Relaxed structures: P4/mmm TiAlN2(001) [rock salt (100)] on Pm-3m KMgF3(100)

2 cells of TiAlN2(001) on 1 of KMgF3(100), with [1-10] along [010]; the film is strained by −4.5% and −4.5% in the plane and +4.1% along its normal. The learned potential PET-MAD placed the film on the substrate, for up to three pairs of terminations. DFT then relaxed up to 6 Å on each side of the interface, with the rest of the substrate held and the rest of the film rigid, and the same atoms of each slab alone.

The interface (6 Al, 15 F, 5 K, 5 Mg, 12 N and 6 Ti atoms), relaxed in r2SCAN+rVV10:
49
Lattice="3.95 0 0 0 3.95 0 0 0 44.8" pbc="T T F"
F 1.971 1.975 6.971
K 3.949 3.949 7.046
Mg 1.972 1.975 8.95
F 1.974 0 8.966
F 3.948 1.975 8.965
F 1.973 1.975 10.943
K 3.947 3.946 10.954
F 1.975 0 12.928
F 0 1.975 12.928
Mg 1.975 1.975 12.928
K 0 0 14.903
F 1.975 1.975 14.903
F 1.975 0 16.878
F 0 1.975 16.878
Mg 1.975 1.975 16.878
K 0 0 18.853
F 1.975 1.975 18.853
F 1.975 0 20.845
F 0 1.975 20.845
Mg 1.975 1.975 20.834
K 0 0 22.847
F 1.975 1.975 22.819
F 1.975 0 24.812
F 0 1.975 24.812
Mg 1.975 1.975 24.781
N 1.975 1.974 26.9
Al 0 1.974 27.029
Al 1.975 3.949 27.029
N 3.95 3.949 27.03
Ti 1.975 1.974 29.202
N 3.95 1.974 29.194
N 1.975 3.949 29.194
Ti 3.95 3.949 29.18
N 1.974 1.974 31.395
Al 3.949 1.974 31.351
Al 1.974 3.949 31.352
N 3.949 3.949 31.399
Ti 1.974 1.974 33.569
N 3.949 1.974 33.569
N 1.974 3.949 33.569
Ti 3.949 3.949 33.569
N 0.001 0.001 35.717
Al 1.976 0.002 35.71
Al 0.001 1.976 35.71
N 1.976 1.976 35.717
Ti 0.002 0.001 37.782
Ti 1.977 1.976 37.782
N 1.978 0.002 37.904
N 0.003 1.976 37.904

The strained slab of P4/mmm TiAlN2(001) [rock salt (100)] alone (6 Al, 12 N and 6 Ti atoms), relaxed in r2SCAN+rVV10:
24
Lattice="3.95 0 0 0 3.95 0 0 0 24" pbc="T T F"
N 0.008 0.003 6.502
N 1.983 1.978 6.502
Al 1.983 0.003 6.597
Al 0.008 1.978 6.597
Ti 0.008 0.003 8.731
N 1.982 0.003 8.742
N 0.008 1.978 8.742
Ti 1.982 1.978 8.731
N 0.007 0.003 10.938
Al 1.982 0.003 10.894
Al 0.008 1.978 10.894
N 1.983 1.978 10.938
Ti 0.007 0.003 13.109
N 1.982 0.003 13.109
N 0.007 1.978 13.109
Ti 1.982 1.978 13.109
Al 1.985 0.006 15.249
Al 0.01 1.981 15.249
N 0.009 0.006 15.257
N 1.984 1.981 15.257
Ti 0.011 0.006 17.322
Ti 1.986 1.981 17.322
N 1.986 0.006 17.444
N 0.011 1.981 17.444

The interface (6 Al, 15 F, 5 K, 5 Mg, 12 N and 6 Ti atoms), relaxed in r2SCAN+rVV10:
49
Lattice="3.95 0 0 0 3.95 0 0 0 44.8" pbc="T T F"
F 1.971 1.975 6.881
K 3.949 3.949 6.956
F 1.974 0 8.877
Mg 1.972 1.975 8.86
F 3.948 1.975 8.876
F 1.973 1.975 10.853
K 3.947 3.946 10.865
F 1.975 0 12.839
F 0 1.975 12.839
Mg 1.975 1.975 12.839
K 0 0 14.814
F 1.975 1.975 14.814
F 1.975 0 16.789
F 0 1.975 16.789
Mg 1.975 1.975 16.789
K 0 0 18.764
F 1.975 1.975 18.764
Mg 1.975 1.976 20.739
F 1.975 0.001 20.751
F 0 1.976 20.751
K 0 0.001 22.744
F 1.975 1.976 22.721
F 1.975 0.002 24.707
F 0.001 1.976 24.707
Mg 1.976 1.977 24.68
N 1.976 1.978 26.8
Ti 1.976 0.003 27.053
Ti 0.001 1.978 27.053
N 0.001 0.003 27.217
Al 0.001 0.003 29.197
N 1.976 0.002 29.245
N 0.001 1.978 29.245
Al 1.976 1.977 29.337
N 1.976 1.977 31.435
N 0.001 0.002 31.463
Ti 1.976 0.002 31.455
Ti 0.001 1.977 31.455
Al 0.001 0.001 33.637
N 1.976 0.001 33.637
N 0.001 1.976 33.637
Al 1.976 1.976 33.637
Ti 0.002 1.974 35.801
N 1.977 1.974 35.801
N 0.003 3.949 35.801
Ti 1.977 3.949 35.801
Al 0.001 0.003 37.956
N 1.974 0.001 38.04
Al 1.976 1.978 37.956
N 3.949 1.976 38.04

The strained slab of P4/mmm TiAlN2(001) [rock salt (100)] alone (6 Al, 12 N and 6 Ti atoms), relaxed in r2SCAN+rVV10:
24
Lattice="3.95 0 0 0 3.95 0 0 0 25.6" pbc="T T F"
N 1.977 1.981 6.941
Ti 1.977 0.006 7.359
Ti 0.002 1.981 7.359
N 0.002 0.006 7.558
Al 0.002 0.006 9.519
N 1.978 0.006 9.542
N 0.002 1.981 9.542
Al 1.977 1.981 9.693
N 1.977 1.981 11.743
N 0.002 0.006 11.768
Ti 1.977 0.006 11.765
Ti 0.002 1.981 11.765
Al 0.002 0.006 13.939
N 1.977 0.006 13.939
N 0.002 1.981 13.939
Al 1.977 1.981 13.939
N 0.004 0.004 16.103
Ti 1.979 0.004 16.103
Ti 0.004 1.979 16.103
N 1.979 1.979 16.103
Al 0.002 0.008 18.259
N 1.975 0.006 18.342
N 0 1.981 18.342
Al 1.977 1.983 18.259

The interface (6 Al, 15 F, 5 K, 5 Mg, 12 N and 6 Ti atoms), relaxed in r2SCAN+rVV10:
49
Lattice="3.95 0 0 0 3.95 0 0 0 44.8" pbc="T T F"
F 3.947 1.976 6.804
F 1.966 3.95 6.804
Mg 1.971 1.976 6.913
K 3.947 3.949 8.797
F 1.974 1.975 8.852
F 1.971 0.001 10.825
Mg 1.976 1.976 10.833
F 3.948 1.975 10.825
K 0 0 12.814
F 1.975 1.975 12.814
F 1.975 0 14.789
F 0 1.975 14.789
Mg 1.975 1.975 14.789
K 0 0 16.764
F 1.975 1.975 16.764
F 1.975 0 18.739
F 0 1.975 18.739
Mg 1.975 1.975 18.739
K 0 0.001 20.702
F 1.975 1.976 20.727
F 1.976 0.002 22.69
F 0 1.978 22.69
Mg 1.975 1.977 22.722
K 0.001 0.002 24.538
F 1.976 1.979 24.743
Al 1.976 1.98 26.782
N 1.976 0.005 27.026
N 0.001 1.98 27.026
Al 0.001 0.005 27.366
N 0.001 0.005 29.325
Ti 1.976 0.004 29.326
Ti 0.001 1.98 29.326
N 1.976 1.98 29.431
Al 0 0.003 31.506
N 1.975 0.003 31.55
N 0 1.978 31.55
Al 1.975 1.978 31.48
Ti 1.975 0.003 33.718
N 3.95 0.003 33.718
N 1.975 1.978 33.718
Ti 3.95 1.978 33.718
Al 0.002 0.006 35.859
N 1.976 0.005 35.867
N 0.002 1.98 35.867
Al 1.977 1.981 35.859
Ti 1.978 0.005 37.932
Ti 0.003 1.98 37.932
N 0.004 0.006 38.053
N 1.979 1.981 38.053
